Relaxed structures from a DFT study of these cases:
- an inhibitor layer of 1,2-ethanedithiol (bound by ethanedithiol + OH* → C2H5S2* + H2O) on amorphous HfO2 with 6.7 OH per nm²
- a full inhibitor layer of 1,2-ethanedithiol (bound by ethanedithiol + OH* → C2H5S2* + H2O) on amorphous HfO2 with 6.7 OH per nm²

They can include metastable forms and reference structures, such as a clean host or a free molecule. Learned potentials proposed many of the starting structures, and made any amorphous part.

A slab (C6H26Hf28O60S6), relaxed in r2SCAN+rVV10 with the first 49 atoms held:
126
Lattice="11.0452 0 0 -0.3012 10.8186 0 0 0 32.5" pbc="T T F"
H 3.936 6.808 6
O 4.147 7.473 6.655
H 0.503 1.544 7.021
H 2.618 3.776 7.005
O 1.034 0.885 7.479
O 1.971 3.436 7.627
H 6.892 8.544 7.691
O 1.544 9.102 7.869
O 9.528 8.735 8.066
Hf 3.057 7.979 8.209
H 4.377 10.627 8.22
O 2.018 6.307 8.3
O 4.565 9.685 8.312
O 6.901 8.257 8.61
Hf -0.088 9.996 8.559
O 10.165 4.413 8.75
Hf 2.333 1.742 8.914
O 4.261 1.958 8.916
Hf 1.026 4.792 8.981
H 6.879 6.044 8.958
O 9.872 0.572 9.287
O 6.962 5.309 9.578
O 7.571 2.533 9.751
Hf 8.725 8.243 9.782
O 1.72 0.124 9.932
Hf 5.617 9.168 10.042
O 1.548 3.061 10.13
Hf 8.717 4.309 10.109
O 3.958 7.954 10.117
Hf 5.618 2.347 10.356
O 9.403 6.454 10.389
O 10.53 9.066 10.431
O 5.564 0.263 10.567
Hf 8.797 1.012 10.78
O 7.66 9.826 10.836
O 0.983 5.385 10.872
O 5.046 4.194 10.951
O 6.887 7.56 10.973
O 9.74 2.813 11.216
Hf 6.206 5.764 11.69
O 1.466 8.172 11.661
Hf 0.733 10.249 11.7
Hf -0.152 6.857 11.828
Hf 0.517 3.438 11.92
O 7.726 4.499 11.956
O 4.279 2.079 12.061
O 6.846 1.814 12.203
Hf 3.387 7.977 12.179
O 5.192 9.052 12.168
O 10.011 0.183 12.233
O 1.033 1.501 12.348
O 4.186 6.133 12.35
O 10.278 5.037 12.597
O 2.819 10.178 12.58
Hf 5.167 0.297 12.694
Hf 3.985 3.952 12.76
O 9.407 8.118 12.792
Hf 7.369 8.715 12.787
O 2.045 4.094 13.121
O 6.819 6.87 13.472
Hf 7.489 3.107 13.6
O 5.789 4.41 13.608
O 6.67 10.457 13.591
O 0.463 9.899 13.717
O 0.413 6.838 13.903
Hf 10.814 1.063 13.976
O 8.873 1.761 14.199
O -0.03 3.148 14.189
O 2.998 8.091 14.255
H 5.719 4.932 14.488
O 4.408 0.111 14.644
O 3.852 2.835 14.571
Hf 10.257 5.128 14.583
Hf 10.144 8.584 14.726
O 8.292 4.696 14.798
Hf 2.233 10.046 14.753
O 7.928 8.717 14.912
O 1.607 1.235 15.043
O 6.436 1.919 14.962
Hf 1.893 3.36 15.066
O 3.22 5.216 15.158
Hf 7.96 0.257 15.257
O 9.635 10.504 15.299
Hf 7.496 6.645 15.385
Hf 1.9 6.808 15.392
O 9.534 6.813 15.587
O 0.796 4.992 15.834
O 5.831 5.607 15.824
O 0.939 8.591 15.848
Hf 4.671 1.666 15.936
Hf 4.331 4.976 16.847
O 2.998 3.168 16.931
S 5.945 10.514 17.137
O 5.483 3.188 17.216
H 6.455 3.218 17.164
O 3.015 6.674 17.193
O 6.902 7.674 17.227
H 6.544 8.602 17.182
H 1.093 1.164 17.32
S 8.732 1.776 17.314
S 2.843 10.673 17.34
H 0.524 10.294 17.72
H 2.68 2.889 17.824
H 6.318 7.156 17.844
C 1.474 0.334 17.914
H 8.508 3.932 17.919
H 3.028 7.281 17.938
S 8.525 5.295 18.072
H 8.61 10.565 18.607
C 6.848 0.347 18.738
C 8.33 0.669 18.699
H 6.267 1.246 18.955
S 5.054 5.902 19.116
C 1.443 0.667 19.393
H 6.268 3.831 19.427
H 6.317 10.411 19.494
H 8.618 1.151 19.639
H 3.636 1.553 19.612
H 0.424 0.936 19.68
C 7.76 5.368 19.725
S 2.442 2.122 19.861
C 6.344 4.832 19.853
H 7.799 6.42 20.012
H 1.462 10.644 20.008
H 8.42 4.82 20.403
H 6.1 4.763 20.916
